Relaxed point defects in CaMo3S4 (P-1)

Each is one defect in a periodic cell, named by the atoms that it adds and removes. Nearby atoms may have rearranged, and its site needn't be the most stable one. Unless it was free, the lattice is the bulk crystal's, which may come from another functional.

One S vacancy (Ca8Mo24S31), relaxed in r2SCAN+rVV10:
63
Lattice="5.7257 5.3886 6.7797 7.6925 -5.4644 -6.7653 13.5095 2.3518 -13.6183" pbc="T T T"
Ca 21.099 -2.171 -17.695
S 18.921 -1.297 -16.218
Mo 16.749 -0.455 -15.34
Mo 17.889 -2.63 -14.292
S 14.756 0.433 -14.178
Mo 19.009 -0.281 -13.928
Mo 15.666 -1.672 -13.282
Mo 16.797 0.676 -12.919
S 22.505 2.906 -12.361
S 15.885 3.001 -12.281
Mo 17.934 -1.498 -11.871
S 18.943 0.808 -11.75
S 12.111 0.864 -11.744
S 15.764 -0.678 -10.979
Ca 14.304 -3.406 -10.925
Ca 20.138 3.295 -10.914
Ca 13.523 0.127 -9.562
S 17.951 4.143 -9.474
S 12.157 -2.46 -9.415
S 14.787 2.614 -8.74
S 21.483 2.625 -8.692
Mo 15.726 4.935 -8.58
Mo 9.984 -1.634 -8.525
S 11.079 0.498 -8.155
S 17.826 0.454 -8.113
Mo 11.123 -3.806 -7.477
Mo 16.89 2.788 -7.528
S 14.723 -0.753 -7.369
S 7.997 -0.748 -7.369
Mo 17.974 5.155 -7.162
Mo 12.246 -1.459 -7.104
Mo 14.644 3.742 -6.58
Mo 8.896 -2.862 -6.477
S 12.233 3.116 -6.294
S 18.901 3.077 -6.244
Mo 15.697 6.047 -6.25
Mo 10.022 -0.509 -6.102
S 9.133 1.837 -5.463
S 15.835 1.771 -5.474
Mo 16.881 3.934 -5.123
Mo 11.161 -2.686 -5.048
S 12.15 -0.369 -4.917
S 5.487 -0.455 -4.839
S 14.697 4.752 -4.279
S 8.979 -1.888 -4.149
Ca 13.394 2.126 -4.131
Ca 12.556 5.602 -2.732
S 11.191 2.971 -2.644
Ca 6.944 -1.038 -2.512
S 14.72 1.449 -1.892
S 7.993 1.513 -1.925
Mo 9.017 3.81 -1.752
S 4.353 -0.68 -1.353
S 10.985 -0.737 -1.385
Mo 10.125 1.608 -0.734
Mo 11.273 3.932 -0.312
Mo 7.907 2.578 0.276
S 12.155 1.801 0.544
S 5.453 1.896 0.556
Mo 9.065 4.897 0.694
Mo 10.161 2.678 1.704
S 8.004 3.55 2.603
Ca 5.797 4.421 4.069
